Relaxed surfaces of CoSb2 (P21/c)

Miller indices refer to the conventional cell with roughly a = 6.5 Å, b = 6.4 Å, c = 6.5 Å, beta = 117.7°. A slab's termination, or an adsorbate's site, needn't be the most stable one. Unless it was free, the lattice is the bulk crystal's, which may come from another functional.

A (100) slab (8 Co and 16 Sb atoms), relaxed in r2SCAN:
24
Lattice="6.379 0 0 0 6.5272 0 0 0 24.1461" pbc="T T F"
Sb 4.139 1.507 7.291
Sb 5.43 4.771 7.291
Co 6.311 2.545 7.977
Co 3.257 5.808 7.977
Sb 0.938 0.277 8.178
Sb 2.252 3.541 8.178
Sb 4.128 0.063 10.107
Sb 5.441 3.327 10.107
Co 0.026 1.035 10.498
Co 3.164 4.298 10.498
Sb 2.301 1.992 11.218
Sb 0.889 5.255 11.218
Sb 5.49 1.272 12.928
Sb 4.078 4.536 12.928
Co 3.215 2.229 13.648
Co 6.354 5.493 13.648
Sb 0.938 3.201 14.039
Sb 2.251 6.464 14.039
Sb 4.127 2.987 15.969
Sb 5.441 6.25 15.969
Co 3.122 0.719 16.169
Co 0.068 3.983 16.169
Sb 0.949 1.757 16.855
Sb 2.24 5.02 16.855

A (001) slab (8 Co and 16 Sb atoms), relaxed in r2SCAN with the first 12 atoms held:
24
Lattice="6.379 0 0 0 6.4904 0 0 0 24.39" pbc="T T F"
Sb 0.889 5.145 10.049
Sb 2.278 1.773 10.249
Co 3.19 4.094 10.563
Co 0 0.918 10.918
Sb 5.468 3.239 11.231
Sb 4.078 6.357 11.431
Sb 2.301 3.667 12.959
Sb 0.911 0.294 13.159
Co 0 2.615 13.472
Co 3.189 5.93 13.827
Sb 4.101 1.76 14.141
Sb 5.49 4.878 14.341
Sb 2.257 0.201 7.317
Sb 0.978 3.358 7.363
Co 0.07 5.601 7.804
Co 3.135 2.386 8.093
Sb 4.147 4.669 8.2
Sb 5.488 1.377 8.388
Sb 0.891 2.156 16.002
Sb 2.232 5.354 16.19
Co 3.244 1.147 16.297
Co 6.309 4.422 16.586
Sb 5.401 0.175 17.027
Sb 4.122 3.332 17.073

A (010) slab (8 Co and 16 Sb atoms), relaxed in r2SCAN:
24
Lattice="6.4904 0 0 -2.9574 5.8188 0 0 0 25.6712" pbc="T T F"
Sb 3.227 1.969 7.081
Sb -1.867 5.154 7.204
Co 1.041 1.685 8.214
Co 2.596 4.049 8.246
Sb 5.188 0.754 8.873
Sb 0.214 3.912 8.895
Sb 1.83 0.962 10.362
Sb 3.721 3.626 10.384
Co -0.548 4.545 11.247
Co 4.139 1.259 11.258
Sb -0.12 2.16 12.133
Sb 1.779 4.837 12.142
Sb 3.257 1.928 13.529
Sb -1.599 5.07 13.539
Co 0.931 1.636 14.424
Co 2.66 4.168 14.413
Sb 5.2 0.717 15.287
Sb 0.352 3.872 15.31
Sb 1.693 1.003 16.776
Sb 3.709 3.663 16.799
Co 4.075 1.14 17.425
Co -0.437 4.594 17.457
Sb -0.388 2.245 18.467
Sb 1.748 4.878 18.59

A (11-1) slab (12 Co and 24 Sb atoms), relaxed in r2SCAN:
36
Lattice="6.8074 0 0 -3.3685 8.454 0 0 0 26.5022" pbc="T T F"
Sb -1.628 5.405 7.439
Sb 1.684 5.006 7.608
Sb 3.472 1.86 8.308
Sb -0.036 1.652 8.501
Co 3.642 4.253 9.015
Co 1.919 0.105 9.083
Co -0.199 4.208 9.112
Co 4.885 0.068 9.215
Sb 3.442 6.876 9.531
Sb -0.004 6.675 9.798
Sb 1.769 3.873 10.785
Sb 5.06 3.779 11.013
Sb 1.74 1.067 11.333
Sb 5.044 0.966 11.521
Sb 3.457 6.642 12.508
Sb -0.043 6.485 12.719
Co 0.144 0.621 13.197
Co 1.877 4.844 13.194
Co 3.224 0.552 13.305
Co -1.877 4.783 13.308
Sb 0.043 3.141 13.783
Sb 3.351 2.985 13.994
Sb 5.132 0.207 14.981
Sb 1.629 0.106 15.169
Sb 1.748 5.848 15.49
Sb -1.769 5.753 15.718
Sb 0.004 2.952 16.704
Sb 3.366 2.751 16.971
Co 5.291 1.104 17.288
Co 1.449 1.068 17.419
Co 0.199 5.419 17.39
Co 3.165 5.374 17.487
Sb 0.036 7.975 18.001
Sb 3.335 7.767 18.194
Sb -1.684 4.621 18.895
Sb 1.628 4.221 19.063
